Relaxed crystal structures

KVSb (P4/nmm), relaxed in r2SCAN:
{"group": "P4/nmm", "origin": 2, "cell": {"a": 4.669, "c": 8.151}, "sites": [["V", "2a", 0.75, 0.25, 0], ["Sb", "2c", 0.25, 0.25, 0.1859], ["K", "2c", 0.25, 0.25, 0.6515]]}

VMnSb (P4/nmm), relaxed in r2SCAN:
{"group": "P4/nmm", "origin": 2, "cell": {"a": 4.065, "c": 6.609}, "sites": [["Mn", "2a", 0.75, 0.25, 0], ["V", "2c", 0.25, 0.25, 0.2704], ["Sb", "2c", 0.25, 0.25, 0.7041]]}

V2MnSb3 (P63/mmc), relaxed in r2SCAN:
{"group": "P6_3/mmc", "cell": {"a": 4.172, "c": 16.793}, "sites": [["Mn", "2a", 0, 0, 0], ["V", "4e", 0, 0, 0.1663], ["Sb", "4f", "1/3", "2/3", 0.08], ["Sb", "2d", "1/3", "2/3", 0.75]]}

V2FePt3 (Cmmm), relaxed in r2SCAN:
{"group": "Cmmm", "cell": {"a": 11.535, "b": 3.863, "c": 3.831}, "sites": [["Fe", "2a", 0, 0, 0], ["V", "4g", 0.3347, 0, 0], ["Pt", "2c", 0.5, 0, 0.5], ["Pt", "4h", 0.1656, 0, 0.5]]}

V2FePd3 (Cmmm), relaxed in r2SCAN:
{"group": "Cmmm", "cell": {"a": 11.664, "b": 3.811, "c": 3.83}, "sites": [["Fe", "2a", 0, 0, 0], ["V", "4g", 0.3368, 0, 0], ["Pd", "2c", 0.5, 0, 0.5], ["Pd", "4h", 0.1653, 0, 0.5]]}

V2FePt3 (P2/c), relaxed in r2SCAN:
{"group": "P2/n", "cell": {"a": 5.162, "b": 4.75, "c": 8.135, "beta": 121.66}, "sites": [["Fe", "2e", 0.25, 0.3334, 0.25], ["V", "4g", 0.2584, 0.3324, 0.5778], ["Pt", "2f", 0.25, 0.8178, 0.75], ["Pt", "4g", 0.2437, 0.8243, 0.4152]]}

V4FePd5 (P4/m), relaxed in r2SCAN:
{"group": "P4/m", "cell": {"a": 6.078, "c": 3.847}, "sites": [["Fe", "1a", 0, 0, 0], ["V", "4j", 0.3979, 0.1981, 0], ["Pd", "1d", 0.5, 0.5, 0.5], ["Pd", "4k", 0.0989, 0.2978, 0.5]]}

LaVSb3 (Pbcm), relaxed in r2SCAN:
{"group": "Pbcm", "cell": {"a": 13.477, "b": 6.318, "c": 6.167}, "sites": [["La", "4d", 0.3092, 0.002, 0.25], ["V", "4c", 0.9046, 0.25, 0], ["Sb", "4d", 0.0626, 0.1064, 0.25], ["Sb", "4d", 0.2151, 0.4877, 0.25], ["Sb", "4c", 0.5013, 0.25, 0]]}

V2FePt3 (C2/m), relaxed in r2SCAN:
{"group": "C2/m", "cell": {"a": 11.587, "b": 3.846, "c": 5.44, "beta": 135.29}, "sites": [["Fe", "2a", 0, 0, 0], ["V", "4i", 0.3378, 0, -0.0023], ["Pt", "2c", 0, 0, 0.5], ["Pt", "4i", 0.3336, 0, 0.4979]]}

V2FePt3 (P4/nmm), relaxed in r2SCAN:
{"group": "P4/nmm", "origin": 2, "cell": {"a": 3.843, "c": 11.508}, "sites": [["V", "2c", 0.25, 0.25, 0.1645], ["V", "2c", 0.25, 0.25, 0.5035], ["Fe", "2c", 0.25, 0.25, 0.8334], ["Pt", "2a", 0.75, 0.25, 0], ["Pt", "4f", 0.75, 0.25, 0.3313]]}
